Relaxed surfaces of Cu2InGaTe2Se2 (C2)

Miller indices refer to the conventional cell with roughly a = 8.5 Å, b = 12.0 Å, c = 6.0 Å, beta = 134.8°. A slab's termination, or an adsorbate's site, needn't be the most stable one. Unless it was free, the lattice is the bulk crystal's, which may come from another functional.

A (110) slab (6 Cu, 3 Ga, 3 In, 6 Se and 6 Te atoms), relaxed in r2SCAN+rVV10 with the first 10 atoms held:
24
Lattice="5.8933 0 0 2.9413 6.5725 0 0 0 29.6827" pbc="T T F"
Te 4.484 3.53 11.96
Cu 2.936 5.503 12.446
Se 1.389 0.763 13.274
Cu 5.883 2.62 13.896
Te 7.282 4.717 14.32
Ga 2.936 0.197 15.115
Se 4.483 2.013 15.758
In 2.931 4.004 16.505
Te 4.473 6.184 17.237
Cu 5.877 1.584 17.722
Se 4.781 4.924 7.814
Cu 3.072 3.543 8.308
Te 1.27 2.025 8.95
Cu 3.215 6.105 9.043
Ga 5.858 4.154 9.806
Se 7.386 5.954 10.572
In 2.865 1.415 11.178
Se 7.271 3.421 18.545
Cu 5.842 5.259 19.207
Te 4.279 0.829 19.582
Ga 2.891 2.937 20.452
Se 4.539 4.592 21.097
In 0.495 0.321 21.252
Te 1.678 2.306 22.643

A (22-1) slab (8 Cu, 4 Ga, 4 In, 8 Se and 8 Te atoms), relaxed in r2SCAN+rVV10 with the first 16 atoms held:
32
Lattice="7.2006 0 0 0.0101 8.3507 0 0 0 25.5615" pbc="T T F"
Cu 3.395 2.088 10.569
Ga 3.456 6.263 10.608
Cu 0.03 0 10.737
In 7.183 4.175 10.7
Te 4.746 0.058 11.331
Se 1.153 1.971 11.541
Se 1.167 6.376 11.53
Te 4.564 4.115 11.594
Ga 1.039 2.082 14.007
Cu 0.988 6.257 13.967
Cu 4.823 4.169 14.136
In 4.776 8.345 14.099
Te 2.338 4.228 14.73
Se 5.95 2.195 14.929
Se 5.946 6.141 14.94
Te 2.157 8.284 14.993
In 2.57 8.123 6.279
Te 7.153 4.112 7.833
Ga 5.764 1.915 8
Cu 5.718 6.186 8.02
Se 3.422 1.855 8.145
Cu 2.495 3.961 8.088
Te 0.011 8.181 8.094
Se 3.395 6.104 8.212
Cu 5.866 2.065 17.389
Ga 5.913 6.307 17.422
Cu 2.44 0.056 17.551
In 2.408 4.144 17.567
Se 3.652 1.969 18.236
Se 3.62 6.398 18.237
Te 7.178 0.071 18.296
Te 6.958 4.141 18.51

A (100) slab with N added as an adsorbate (6 Cu, 3 Ga, 3 In, 1 N, 6 Se and 6 Te atoms, net moment 1 μB), relaxed in RPBE with the first 14 atoms held:
25
Lattice="6.065 0 0 0 12.1312 0 0 0 23.2861" pbc="T T F"
Te 3.985 0.998 5.69
Se 2.127 11.187 5.844
In 0.462 5.474 7.011
Cu 5.516 0.464 7.607
Ga 2.69 9.711 7.641
Cu 3.704 2.633 7.671
Te 1.428 1.698 8.718
Se 4.616 10.673 8.793
Se 4.458 4.607 8.957
Te 1.581 7.764 9.031
In 3.018 0.038 10.393
Ga 6.051 3.231 10.393
Cu 3.018 6.033 10.393
Cu 6.051 9.335 10.393
Se 1.454 4.627 11.825
Te 4.619 7.629 11.93
Se 1.374 10.683 11.94
Te 4.634 1.689 12.092
Ga 3.448 9.73 12.88
Cu 2.455 2.756 12.999
Cu 5.932 12.023 13.703
In 5.363 5.125 13.81
N 4.359 10.915 14.06
Te 1.591 1.347 14.951
Se 3.536 11.707 15.478

A (100) slab with N added as an adsorbate (6 Cu, 3 Ga, 3 In, 1 N, 6 Se and 6 Te atoms, net moment 1 μB), relaxed in RPBE with the first 14 atoms held:
25
Lattice="6.065 0 0 0 12.1312 0 0 0 23.2861" pbc="T T F"
Te 3.985 0.998 5.69
Se 2.127 11.187 5.844
In 0.462 5.474 7.011
Cu 5.516 0.464 7.607
Ga 2.69 9.711 7.641
Cu 3.704 2.633 7.671
Te 1.428 1.698 8.718
Se 4.616 10.673 8.793
Se 4.458 4.607 8.957
Te 1.581 7.764 9.031
In 3.018 0.038 10.393
Ga 6.051 3.231 10.393
Cu 3.018 6.033 10.393
Cu 6.051 9.335 10.393
Se 1.411 4.709 11.779
Te 4.596 7.638 11.9
Se 1.346 10.684 11.931
Te 4.654 1.676 12.135
Ga 3.313 9.594 13.002
Cu 2.602 3.086 13.1
Cu 5.959 11.906 13.607
In 5.196 5.073 13.74
N 2.12 2.338 14.722
Se 4.106 10.832 14.85
Te 1.691 0.604 15.374
